Relaxed surfaces of Ti2Co21B6 (Fm-3m)

Miller indices refer to the conventional cell with roughly a = 10.5 Å. A slab's termination, or an adsorbate's site, needn't be the most stable one. Unless it was free, the lattice is the bulk crystal's, which may come from another functional.

A (111) slab (12 B, 42 Co and 4 Ti atoms, net moment 53.8 μB), relaxed in r2SCAN with the first 29 atoms held:
58
Lattice="7.3662 0 0 -3.6831 6.3793 0 0 0 26.1096" pbc="T T F"
Co 3.683 2.126 6.164
Co 2.482 0.06 7.021
Co 4.884 0.06 7.021
Co 1.293 2.119 7.021
Co 6.074 2.119 7.021
Co 2.494 4.2 7.021
Co 4.872 4.2 7.021
Co 0 4.253 7.126
Co 0 0 7.623
Ti 3.683 2.126 8.538
B 0 1.922 8.629
B -2.019 5.419 8.629
B 2.019 5.419 8.629
Co -1.274 3.518 9.051
Co 1.274 3.518 9.051
Co 0 5.723 9.051
Co 1.687 0.974 9.267
Co 5.679 0.974 9.267
Co 3.683 4.431 9.267
Co 0 2.002 10.699
Co -1.95 5.379 10.699
Co 1.95 5.379 10.699
Co 3.683 0.667 10.935
Co 2.42 2.856 10.935
Co 4.947 2.856 10.935
B 1.66 0.958 11.347
B 5.706 0.958 11.347
B 3.683 4.463 11.347
Ti 0 4.253 11.495
Co 0 0 12.101
Co -1.165 2.129 12.994
Co 1.165 2.129 12.994
Co 3.683 2.126 13.001
Co -2.422 4.305 12.994
Co 2.422 4.305 12.994
Co -1.256 6.324 12.994
Co 1.256 6.324 12.994
Co 0 4.253 13.895
Ti 0 0 14.46
B -1.648 3.301 14.667
B 1.648 3.301 14.667
B 0 6.156 14.667
Co 2.418 1.396 15.084
Co 4.948 1.396 15.084
Co 3.683 3.587 15.084
Co 0 2.219 15.261
Co -1.761 5.27 15.261
Co 1.761 5.27 15.261
Co -1.601 3.328 16.738
Co 1.601 3.328 16.738
Co 0 6.102 16.738
Co 1.273 0.735 16.959
Co 6.094 0.735 16.959
Co 3.683 4.91 16.959
B 0 2.255 17.249
B -1.73 5.252 17.249
B 1.73 5.252 17.249
Ti 3.683 2.126 17.261

A (111) slab with CH3 added as an adsorbate (12 B, 1 C, 42 Co, 3 H and 4 Ti atoms, net moment 54.1 μB), relaxed in r2SCAN with the first 29 atoms held:
62
Lattice="7.3662 0 0 -3.6831 6.3793 0 0 0 26.1096" pbc="T T F"
Ti 3.683 2.126 6.344
B 0 2.255 6.358
B -1.73 5.252 6.358
B 1.73 5.252 6.358
Co 1.273 0.735 6.648
Co 6.093 0.735 6.648
Co 3.683 4.909 6.648
Co -1.602 3.328 6.868
Co 1.602 3.328 6.868
Co 0 6.103 6.868
Co 0 2.223 8.345
Co -1.758 5.268 8.345
Co 1.758 5.268 8.345
Co 2.418 1.396 8.524
Co 4.948 1.396 8.524
Co 3.683 3.587 8.524
B -1.648 3.301 8.942
B 1.648 3.301 8.942
B 0 6.156 8.942
Ti 0 0 9.138
Co 0 4.253 9.727
Co -1.156 2.126 10.611
Co 1.156 2.126 10.611
Co 3.683 2.126 10.611
Co -2.42 4.315 10.611
Co 2.42 4.315 10.611
Co -1.264 6.317 10.611
Co 1.264 6.317 10.611
Co 0 0 11.495
Ti -0.001 4.252 12.095
B 1.661 0.959 12.262
B 5.707 0.957 12.272
B 3.682 4.464 12.272
Co 3.683 0.671 12.663
Co 2.423 2.854 12.663
Co 4.944 2.855 12.666
Co -0.003 2 12.915
Co -1.953 5.376 12.915
Co 1.952 5.38 12.912
Co 1.679 0.969 14.333
Co 5.679 0.977 14.352
Co 3.685 4.43 14.352
Co 1.269 3.511 14.545
Co -0.008 5.723 14.545
Co -1.28 3.514 14.568
B -0.012 1.92 14.99
B -2.027 5.409 14.99
B 2.019 5.419 14.963
Ti 3.676 2.122 15.059
Co 0.001 0 15.984
Co 0.042 4.277 16.452
Co 4.88 0.045 16.569
Co 2.486 0.084 16.576
Co 1.316 2.111 16.576
Co 6.081 2.126 16.634
Co 2.479 4.203 16.569
Co 4.881 4.203 16.634
Co 3.635 2.099 17.432
C 5.294 3.057 18.423
H -1.124 2.591 18.741
H -2.001 4.11 18.741
H 4.521 2.61 19.094

A (111) slab with CH3 added as an adsorbate (12 B, 1 C, 42 Co, 3 H and 4 Ti atoms, net moment 53.9 μB), relaxed in r2SCAN with the first 29 atoms held:
62
Lattice="7.3662 0 0 -3.6831 6.3793 0 0 0 26.1096" pbc="T T F"
Ti 3.683 2.126 6.344
B 0 2.255 6.358
B -1.73 5.252 6.358
B 1.73 5.252 6.358
Co 1.273 0.735 6.648
Co 6.093 0.735 6.648
Co 3.683 4.909 6.648
Co -1.602 3.328 6.868
Co 1.602 3.328 6.868
Co 0 6.103 6.868
Co 0 2.223 8.345
Co -1.758 5.268 8.345
Co 1.758 5.268 8.345
Co 2.418 1.396 8.524
Co 4.948 1.396 8.524
Co 3.683 3.587 8.524
B -1.648 3.301 8.942
B 1.648 3.301 8.942
B 0 6.156 8.942
Ti 0 0 9.138
Co 0 4.253 9.727
Co -1.156 2.126 10.611
Co 1.156 2.126 10.611
Co 3.683 2.126 10.611
Co -2.42 4.315 10.611
Co 2.42 4.315 10.611
Co -1.264 6.317 10.611
Co 1.264 6.317 10.611
Co 0 0 11.495
Ti -0.001 4.254 12.098
B 1.659 0.957 12.264
B 5.707 0.958 12.269
B 3.685 4.465 12.265
Co 3.684 0.673 12.665
Co 2.423 2.855 12.659
Co 4.943 2.853 12.665
Co -0.003 2.001 12.918
Co -1.947 5.378 12.909
Co 1.95 5.382 12.918
Co 1.693 0.982 14.333
Co 3.68 4.425 14.333
Co 5.683 0.973 14.357
Co 1.269 3.522 14.529
Co -1.276 3.506 14.562
Co 0.01 5.734 14.562
B -2.016 5.418 14.948
B -0.009 1.93 15.006
B 2.008 5.424 15.007
Ti 3.682 2.129 15.068
Co -3.661 6.369 15.95
Co 0.012 4.248 16.458
Co 2.465 0.036 16.569
Co 4.897 0.052 16.647
Co 1.338 2.119 16.572
Co 6.088 2.116 16.645
Co 2.518 4.164 16.573
Co 4.887 4.23 16.569
Co 3.655 2.144 17.434
C 5.304 1.197 18.432
H 5.397 0.126 18.69
H 6.278 1.652 18.687
H 4.587 1.612 19.169
